Relaxed point defects in In4Te3 (Pnnm)

Each is one defect in a periodic cell, named by the atoms that it adds and removes. Nearby atoms may have rearranged, and its site needn't be the most stable one. Unless it was free, the lattice is the bulk crystal's, which may come from another functional.

One interstitial P atom (In48PTe36, charge +2, atomic moments summing to 0.6 μB), loosely relaxed in r2SCAN+rVV10:
85
Lattice="-12.8379 0 0 0 0 -13.3631 0 -15.7131 0" pbc="T T T"
In -11.073 -15.047 -13.352
Te -4.731 -12.043 -13.352
In -2.052 -11.115 -13.357
In -1.359 -6.787 -13.361
Te -4.517 -6.629 -13.356
In -10.752 -4.612 -13.358
In -0.227 -3.035 -13.355
Te -8.414 -13.909 -13.329
Te -8.104 -3.611 -13.333
Te -4.344 -1.871 -13.319
P -6.245 -0.037 -13.162
In -4.801 -14.374 -11.331
Te -1.907 -14.595 -11.202
Te -10.937 -1.181 -11.193
Te -11.196 -11.292 -11.082
In -6.17 -10.624 -11.099
Te -1.831 -9.331 -11.084
In -4.554 -8.363 -11.092
In -8.286 -7.34 -11.111
Te -11.019 -6.396 -11.093
In -6.714 -5.05 -11.102
Te -1.672 -4.416 -11.09
In -7.874 -1.216 -11.132
In -8.517 -12.145 -11.024
In -4.354 -3.558 -10.946
Te -8.234 -14.259 -9.024
Te -4.77 -12.31 -9.023
In -2.094 -11.31 -8.952
Te -4.645 -1.438 -8.968
In -11.007 -15.125 -8.931
In -12.56 -12.806 -8.867
In -10.783 -4.469 -8.911
Te -8.124 -3.509 -8.922
In -0.274 -2.905 -8.882
In -1.876 -0.618 -8.882
Te -8.299 -9.065 -8.845
In -11.463 -8.955 -8.822
In -1.32 -6.765 -8.824
Te -4.504 -6.635 -8.828
Te -1.906 -14.515 -6.676
In -8.432 -12.493 -6.713
Te -11.086 -11.448 -6.678
Te -1.856 -9.471 -6.711
In -4.572 -8.509 -6.687
In -8.266 -7.205 -6.669
Te -11.001 -6.272 -6.653
Te -1.769 -4.261 -6.67
In -4.428 -3.231 -6.668
Te -10.953 -1.194 -6.694
In -7.799 -1.089 -6.707
In -5.067 -14.628 -6.644
In -6.206 -10.78 -6.623
In -6.68 -4.909 -6.637
In -12.549 -12.832 -4.467
Te -8.326 -9.084 -4.515
In -11.528 -8.956 -4.52
Te -4.559 -6.658 -4.5
In -1.4 -6.746 -4.532
In -0.291 -2.888 -4.472
In -10.974 -15.137 -4.442
Te -8.214 -14.27 -4.413
Te -4.712 -12.236 -4.434
In -2.05 -11.274 -4.446
In -10.778 -4.419 -4.429
Te -8.12 -3.434 -4.387
Te -4.616 -1.435 -4.379
In -1.846 -0.571 -4.427
In -4.372 -3.534 -2.382
In -8.472 -12.245 -2.329
Te -11.141 -11.321 -2.267
In -6.163 -10.669 -2.31
Te -1.826 -9.334 -2.272
In -8.279 -7.334 -2.253
Te -11.013 -6.38 -2.275
In -6.737 -5.019 -2.256
Te -1.687 -4.403 -2.275
Te -1.939 -14.525 -2.159
In -4.559 -8.394 -2.235
Te -10.877 -1.169 -2.163
In -5.021 -14.526 -2.125
In -7.827 -1.129 -2.052
In -1.704 -0.682 -0.053
In -12.577 -12.699 -0.028
Te -8.336 -9.089 -0.008
In -11.496 -8.929 -0.012
